Relaxed point defects in BeMg2PCl3 (P-3m1)

Each is one defect in a periodic cell, named by the atoms that it adds and removes. Nearby atoms may have rearranged, and its site needn't be the most stable one. Unless it was free, the lattice is the bulk crystal's, which may come from another functional.

One interstitial H atom (Be14Cl42HMg28P14, charge +1), loosely relaxed in r2SCAN+rVV10:
99
Lattice="-7.2573 -6.285 0 -9.0716 3.1425 0 -1.8143 3.1425 -23.671" pbc="T T T"
Be -10.901 -2.095 -22.901
Be -16.3 1.045 -22.896
Be -12.697 1.06 -22.892
Be -9.062 1.083 -22.883
Be -5.43 1.06 -22.892
Be -10.878 4.194 -22.891
Be -7.25 4.201 -22.871
P -9.066 -1.043 -22.324
P -12.69 -1.036 -22.207
P -14.512 2.101 -22.208
P -10.883 2.092 -22.204
P -7.246 2.092 -22.205
P -3.614 2.098 -22.209
P -9.075 5.24 -22.206
H -9.077 -1.066 -20.888
Mg -9.066 -3.293 -20.466
Mg -14.532 -0.004 -20.529
Mg -11.015 0.079 -20.464
Mg -7.123 0.08 -20.468
Mg -12.697 3.144 -20.531
Mg -9.047 3.132 -20.527
Mg -5.436 3.169 -20.529
Cl -10.862 -2.08 -19.217
Cl -7.28 -2.08 -19.215
Cl -9.068 1.021 -19.217
Cl -10.873 4.116 -19.151
Cl -7.252 4.196 -19.186
Cl -12.771 1.079 -19.146
Cl -5.377 1.098 -19.148
Cl -16.326 -1.047 -16.122
Cl -12.698 -1.048 -16.123
Cl -9.071 -1.046 -16.121
Cl -5.444 -1.045 -16.121
Cl -10.885 2.092 -16.12
Cl -7.257 2.095 -16.124
Cl -3.625 2.096 -16.122
Mg -9.07 -3.142 -14.735
Mg -14.514 0.001 -14.736
Mg -10.885 -0.001 -14.733
Mg -7.258 0 -14.733
Mg -3.628 0 -14.735
Mg -9.071 3.141 -14.736
Mg -5.442 3.142 -14.737
Cl -14.514 -2.096 -13.392
Cl -10.885 -2.096 -13.389
Cl -7.258 -2.096 -13.388
Cl -12.701 1.046 -13.389
Cl -9.071 1.046 -13.386
Cl -5.442 1.047 -13.391
Cl -10.885 4.189 -13.39
Cl -7.257 -4.189 -10.275
Cl -12.701 -1.046 -10.273
Cl -9.072 -1.046 -10.274
Cl -5.443 -1.047 -10.274
Cl -10.886 2.097 -10.273
Cl -7.258 2.098 -10.273
Cl -3.628 2.096 -10.274
Mg -12.701 -3.142 -8.925
Mg -9.072 -3.142 -8.926
Mg -14.516 0.001 -8.925
Mg -10.887 0.001 -8.925
Mg -7.258 0.001 -8.926
Mg -3.629 0.001 -8.925
Mg -9.072 3.144 -8.925
Cl -14.516 -2.095 -7.54
Cl -10.886 -2.095 -7.541
Cl -7.259 -2.095 -7.541
Cl -12.702 1.047 -7.541
Cl -9.072 1.047 -7.542
Cl -5.445 1.047 -7.542
Cl -1.816 1.049 -7.541
Cl -10.903 -4.202 -4.481
Cl -7.258 -4.194 -4.456
Cl -12.685 -1.065 -4.481
Cl -9.069 -1.034 -4.48
Cl -5.444 -1.038 -4.476
Cl -10.903 2.08 -4.482
Cl -7.241 2.079 -4.48
Mg -9.124 -3.116 -3.183
Mg -5.392 -3.124 -3.18
Mg -9.074 3.076 -3.187
Mg -12.702 -3.156 -3.139
Mg -10.887 -0.006 -3.139
Mg -7.253 -0.003 -3.135
Mg -3.638 -0.004 -3.141
P -9.085 -5.245 -1.456
P -14.516 -2.103 -1.45
P -10.902 -2.094 -1.443
P -7.26 -2.097 -1.442
P -3.623 -2.091 -1.443
P -9.07 1.032 -1.441
P -5.445 1.043 -1.426
Be -7.268 -4.207 -1.246
Be -10.898 -4.181 -0.767
Be -9.095 -1.07 -0.769
Be -5.429 -1.06 -0.767
Be -1.798 -1.068 -0.773
Be -12.706 -1.033 -0.77
Be -7.272 2.071 -0.766

One interstitial H atom (Be14Cl42HMg28P14, charge -1), loosely relaxed in r2SCAN+rVV10:
99
Lattice="-7.2573 -6.285 0 -9.0716 3.1425 0 -1.8143 3.1425 -23.671" pbc="T T T"
Be -12.693 1.05 -22.981
Be -9.067 1.014 -23.005
Be -5.406 1.066 -23.007
Be -7.276 4.21 -23.008
Be -10.848 -2.111 -22.917
Be -16.35 1.032 -22.918
Be -10.877 4.23 -22.916
P -12.696 -1.056 -22.327
P -9.065 -1.049 -22.288
P -14.51 2.095 -22.324
P -10.877 2.093 -22.324
P -7.252 2.09 -22.349
P -3.627 2.089 -22.29
P -9.057 5.232 -22.292
Mg -14.503 -0.035 -20.703
Mg -10.857 0.016 -20.7
Mg -7.269 0.008 -20.711
Mg -9.046 3.15 -20.711
Mg -5.439 3.119 -20.711
Mg -12.724 3.153 -20.702
Cl -12.697 1.047 -19.323
Cl -9.045 1.043 -19.3
Cl -5.447 1.062 -19.3
Cl -7.266 4.171 -19.301
Cl -11.073 -1.986 -19.191
Cl -7.057 -1.992 -19.195
Cl -10.885 3.971 -19.195
Mg -9.067 -3.141 -18.762
H -9.063 -3.138 -17.038
Cl -16.049 -1.219 -16.036
Cl -5.452 -1.082 -15.977
Cl -12.667 -1.025 -15.981
Cl -9.072 -0.718 -16.033
Cl -3.923 1.952 -16.035
Cl -10.922 2.121 -15.978
Cl -7.259 2.095 -15.941
Mg -9.072 -3.141 -15.242
Mg -14.491 -0.019 -14.611
Mg -10.889 0.036 -14.608
Mg -7.251 0.018 -14.595
Mg -3.662 -0.006 -14.616
Mg -9.069 3.129 -14.594
Mg -5.467 3.156 -14.592
Cl -7.345 -2.15 -13.428
Cl -10.8 -2.134 -13.421
Cl -1.827 1.153 -13.426
Cl -14.485 -2.096 -13.195
Cl -5.466 1.025 -13.204
Cl -12.708 1.052 -13.237
Cl -9.094 1.085 -13.201
Cl -7.261 -4.184 -10.284
Cl -12.694 -1.044 -10.276
Cl -9.074 -1.042 -10.283
Cl -5.453 -1.048 -10.275
Cl -10.891 2.111 -10.276
Cl -7.262 2.102 -10.262
Cl -3.631 2.102 -10.282
Mg -12.699 -3.138 -8.918
Mg -9.075 -3.137 -8.931
Mg -14.519 0.002 -8.923
Mg -10.886 0.007 -8.923
Mg -7.264 0.002 -8.918
Mg -3.634 0.008 -8.923
Mg -9.077 3.154 -8.917
Cl -14.516 -2.088 -7.565
Cl -10.885 -2.09 -7.568
Cl -7.264 -2.094 -7.567
Cl -5.446 1.05 -7.565
Cl -12.704 1.052 -7.57
Cl -9.078 1.053 -7.566
Cl -1.821 1.057 -7.567
Cl -5.442 -1.053 -4.553
Cl -10.88 -4.192 -4.545
Cl -7.258 -4.202 -4.542
Cl -12.699 -1.056 -4.546
Cl -9.072 -1.048 -4.543
Cl -10.878 2.094 -4.542
Cl -7.262 2.096 -4.542
Mg -9.069 -3.156 -3.161
Mg -5.448 -3.156 -3.17
Mg -12.708 -3.143 -3.162
Mg -10.879 0.002 -3.161
Mg -7.261 0.005 -3.168
Mg -3.619 -0.005 -3.171
Mg -9.072 3.138 -3.139
P -7.263 -2.092 -1.557
P -3.635 -2.105 -1.558
P -5.435 1.042 -1.559
P -9.066 -5.244 -1.511
P -14.521 -2.102 -1.51
P -10.887 -2.099 -1.534
P -9.073 1.052 -1.508
Be -10.882 -4.209 -0.861
Be -12.712 -1.06 -0.86
Be -5.446 -1.059 -0.884
Be -9.071 -1.048 -0.859
Be -7.259 -4.181 -0.813
Be -1.835 -1.068 -0.814
Be -7.24 2.074 -0.816

One interstitial H atom (Be32Cl96HMg64P32, atomic moments summing to 0.5 μB), relaxed in r2SCAN+rVV10:
225
Lattice="14.5146 0 0 7.2573 12.57 0 0 0 23.671" pbc="T T T"
Be 1.832 1.044 0.761
Be 12.694 1.044 0.76
Be 5.445 1.054 0.779
Be 9.08 1.054 0.779
Be 3.633 4.193 0.779
Be 7.263 4.193 0.777
Be 10.893 4.192 0.779
Be 14.52 4.206 0.762
Be 5.448 7.335 0.776
Be 9.077 7.336 0.776
Be 12.705 7.332 0.778
Be 16.336 7.331 0.779
Be 7.263 10.48 0.778
Be 10.888 10.479 0.777
Be 14.52 10.478 0.77
Be 18.152 10.479 0.778
P 14.517 2.096 1.249
P 7.26 2.097 1.447
P 5.445 5.238 1.446
P 9.076 5.238 1.446
P 7.26 8.382 1.446
P 10.889 8.381 1.446
P 14.518 8.383 1.441
P 18.147 8.38 1.446
P 12.705 11.523 1.441
P 16.33 11.523 1.441
P 3.622 2.099 1.455
P 10.897 2.098 1.454
P 12.705 5.23 1.455
P 16.33 5.229 1.455
P 9.068 11.529 1.453
P 19.967 11.529 1.453
H 14.516 2.102 3.021
Mg 7.262 0.002 3.11
Mg 5.449 3.144 3.114
Mg 9.075 3.144 3.113
Mg 3.634 6.289 3.114
Mg 7.262 6.287 3.112
Mg 10.891 6.289 3.114
Mg 14.52 6.313 3.11
Mg 5.447 9.43 3.112
Mg 9.078 9.43 3.113
Mg 12.706 9.431 3.11
Mg 16.333 9.431 3.11
Mg 10.912 12.561 3.109
Mg 18.127 12.561 3.109
Mg 14.519 0.025 3.167
Mg 12.723 3.137 3.172
Mg 16.315 3.136 3.171
Cl 1.898 1.005 4.519
Cl 12.627 1.005 4.519
Cl 5.459 1.051 4.478
Cl 9.065 1.051 4.477
Cl 3.636 4.195 4.486
Cl 7.263 4.194 4.477
Cl 10.888 4.194 4.487
Cl 14.52 4.287 4.522
Cl 5.45 7.335 4.477
Cl 9.075 7.335 4.476
Cl 12.698 7.345 4.478
Cl 16.341 7.345 4.479
Cl 7.262 10.477 4.483
Cl 10.894 10.468 4.478
Cl 14.519 10.478 4.476
Cl 18.144 10.467 4.477
Cl 3.63 2.096 7.566
Cl 7.257 2.096 7.564
Cl 10.884 2.096 7.565
Cl 14.514 2.095 7.56
Cl 5.442 5.237 7.565
Cl 9.071 5.237 7.565
Cl 12.698 5.238 7.566
Cl 16.331 5.238 7.566
Cl 7.257 8.38 7.565
Cl 10.885 8.38 7.564
Cl 14.514 8.38 7.562
Cl 18.144 8.38 7.564
Cl 9.071 11.52 7.566
Cl 12.7 11.522 7.562
Cl 16.329 11.522 7.562
Cl 19.958 11.52 7.565
Mg 0 0 8.921
Mg 3.63 -0.001 8.921
Mg 7.257 0 8.921
Mg 10.885 -0.001 8.921
Mg 1.815 3.143 8.922
Mg 5.444 3.143 8.924
Mg 9.07 3.143 8.924
Mg 12.7 3.143 8.922
Mg 3.629 6.286 8.924
Mg 7.257 6.285 8.922
Mg 10.885 6.286 8.924
Mg 14.515 6.287 8.922
Mg 5.442 9.427 8.924
Mg 9.072 9.426 8.924
Mg 12.7 9.428 8.921
Mg 16.329 9.428 8.921
Cl 1.814 1.048 10.283
Cl 5.444 1.047 10.284
Cl 9.072 1.047 10.284
Cl 12.701 1.048 10.283
Cl 3.629 4.19 10.285
Cl 7.258 4.192 10.286
Cl 10.886 4.19 10.285
Cl 14.515 4.19 10.283
Cl 5.444 7.332 10.286
Cl 9.071 7.332 10.286
Cl 12.701 7.333 10.284
Cl 16.329 7.333 10.284
Cl 7.258 10.476 10.285
Cl 10.887 10.476 10.284
Cl 14.515 10.476 10.281
Cl 18.143 10.476 10.284
Cl 3.628 2.094 13.386
Cl 7.257 2.094 13.386
Cl 10.885 2.094 13.386
Cl 14.514 2.095 13.386
Cl 5.443 5.237 13.388
Cl 9.071 5.237 13.388
Cl 12.7 5.237 13.386
Cl 16.328 5.237 13.386
Cl 7.257 8.379 13.387
Cl 10.886 8.38 13.386
Cl 14.514 8.38 13.384
Cl 18.143 8.38 13.386
Cl 9.071 11.522 13.386
Cl 12.7 11.522 13.384
Cl 16.328 11.522 13.384
Cl 19.957 11.522 13.386
Mg 1.815 3.143 14.746
Mg 5.444 3.142 14.748
Mg 9.071 3.142 14.748
Mg 12.699 3.143 14.746
Mg 3.628 6.286 14.748
Mg 7.257 6.285 14.75
Mg 10.886 6.286 14.748
Mg 14.514 6.287 14.748
Mg 5.442 9.427 14.748
Mg 9.073 9.427 14.748
Mg 12.702 9.428 14.749
Mg 16.327 9.428 14.749
Mg 7.257 12.569 14.746
Mg 10.888 12.569 14.748
Mg 14.515 12.568 14.749
Mg 18.141 12.569 14.748
Cl 1.814 1.048 16.105
Cl 5.443 1.048 16.107
Cl 9.072 1.049 16.107
Cl 12.702 1.048 16.105
Cl 3.629 4.19 16.106
Cl 7.258 4.19 16.108
Cl 10.886 4.19 16.106
Cl 14.515 4.189 16.105
Cl 5.443 7.333 16.108
Cl 9.072 7.333 16.108
Cl 12.7 7.332 16.107
Cl 16.33 7.332 16.107
Cl 7.258 10.475 16.106
Cl 10.885 10.475 16.107
Cl 14.515 10.475 16.109
Cl 18.145 10.475 16.107
Cl 3.642 2.096 19.175
Cl 7.258 2.094 19.189
Cl 10.874 2.096 19.175
Cl 14.515 2.093 19.177
Cl 5.442 5.234 19.191
Cl 9.074 5.235 19.191
Cl 12.693 5.246 19.175
Cl 16.338 5.246 19.175
Cl 7.258 8.381 19.19
Cl 10.887 8.379 19.188
Cl 14.516 8.387 19.185
Cl 18.143 8.379 19.188
Cl 9.077 11.509 19.174
Cl 12.709 11.517 19.185
Cl 16.322 11.517 19.185
Cl 19.953 11.509 19.174
Mg 1.834 3.152 20.528
Mg 12.681 3.153 20.528
Mg 14.516 6.29 20.539
Mg 7.258 12.546 20.526
Mg 10.894 12.565 20.538
Mg 18.137 12.565 20.539
Mg 7.259 0.001 20.557
Mg 5.448 3.141 20.557
Mg 9.068 3.141 20.556
Mg 3.631 6.287 20.556
Mg 7.258 6.284 20.556
Mg 10.885 6.288 20.556
Mg 5.441 9.423 20.556
Mg 9.075 9.423 20.556
Mg 12.699 9.425 20.557
Mg 16.332 9.425 20.557
P 1.841 1.035 22.188
P 9.076 1.05 22.224
P 12.68 1.035 22.188
P 5.445 1.05 22.224
P 3.632 4.191 22.221
P 7.261 4.191 22.223
P 10.889 4.191 22.22
P 14.517 4.215 22.189
P 5.446 7.333 22.222
P 9.075 7.333 22.222
P 12.703 7.331 22.223
P 16.334 7.331 22.224
P 7.261 10.474 22.219
P 10.887 10.476 22.222
P 14.518 10.475 22.217
P 18.149 10.476 22.223
Be 14.515 2.092 22.642
Be 3.63 2.099 22.896
Be 7.258 2.093 22.895
Be 10.886 2.099 22.895
Be 5.444 5.236 22.893
Be 9.072 5.236 22.893
Be 12.696 5.234 22.896
Be 16.334 5.233 22.896
Be 7.258 8.378 22.893
Be 10.888 8.379 22.894
Be 14.516 8.375 22.889
Be 18.143 8.379 22.895
Be 9.068 11.517 22.894
Be 12.699 11.522 22.889
Be 16.332 11.522 22.889
Be 19.963 11.517 22.894
